Relaxed crystal structures

KNaS (Pnma), relaxed in r2SCAN:
{"group": "Pnma", "cell": {"a": 7.782, "b": 4.632, "c": 8.299}, "sites": [["K", "4c", 0.0121, 0.25, 0.6847], ["Na", "4c", 0.146, 0.25, 0.0757], ["S", "4c", 0.2819, 0.25, 0.3954]]}

LuSBr (Pmmn), relaxed in r2SCAN:
{"group": "Pmmn", "origin": 2, "cell": {"a": 5.265, "b": 3.945, "c": 8.477}, "sites": [["Lu", "2b", 0.25, 0.75, 0.1298], ["S", "2a", 0.25, 0.25, 0.9154], ["Br", "2a", 0.25, 0.25, 0.357]]}

YSF (P63mc), relaxed in r2SCAN:
{"group": "P6_3mc", "cell": {"a": 4.002, "c": 16.879}, "sites": [["Y", "2a", 0, 0, 0], ["Y", "2b", "1/3", "2/3", 0.2503], ["S", "2b", "1/3", "2/3", 0.0871], ["S", "2b", "1/3", "2/3", 0.4138], ["F", "2a", 0, 0, 0.2708], ["F", "2b", "1/3", "2/3", 0.7305]]}

InSBr (Pmn21), relaxed in r2SCAN:
{"group": "Pmn2_1", "cell": {"a": 3.991, "b": 8.217, "c": 5.641}, "sites": [["In", "2a", 0, 0.1292, 0], ["S", "2a", 0, 0.8675, 0.7684], ["Br", "2a", 0, 0.3708, 0.7406]]}

InSBr (P21/m), relaxed in r2SCAN:
{"group": "P2_1/m", "cell": {"a": 6.646, "b": 3.912, "c": 6.426, "beta": 91.84}, "sites": [["In", "2e", 0.285, 0.25, 0.9632], ["S", "2e", 0.5758, 0.25, 0.2366], ["Br", "2e", 0.9157, 0.25, 0.7652]]}

InSBr (P21/c), relaxed in r2SCAN:
{"group": "P2_1/c", "cell": {"a": 6.635, "b": 7.481, "c": 6.921, "beta": 89.17}, "sites": [["In", "4e", 0.0261, 0.1294, 0.787], ["S", "4e", 0.2056, 0.1237, 0.1121], ["Br", "4e", 0.2568, 0.6204, 0.083]]}

InSCl (P21/m), relaxed in r2SCAN:
{"group": "P2_1/m", "cell": {"a": 6.453, "b": 3.875, "c": 6.273, "beta": 92.35}, "sites": [["In", "2e", 0.2809, 0.25, 0.9592], ["S", "2e", 0.5752, 0.25, 0.2456], ["Cl", "2e", 0.9157, 0.25, 0.7843]]}

InSBr (P21/c), relaxed in r2SCAN:
{"group": "P2_1/c", "cell": {"a": 7.12, "b": 7.484, "c": 6.921, "beta": 112.89}, "sites": [["In", "4e", 0.0259, 0.1295, 0.2231], ["S", "4e", 0.2073, 0.1238, 0.9678], ["Br", "4e", 0.2599, 0.6197, 0.0191]]}
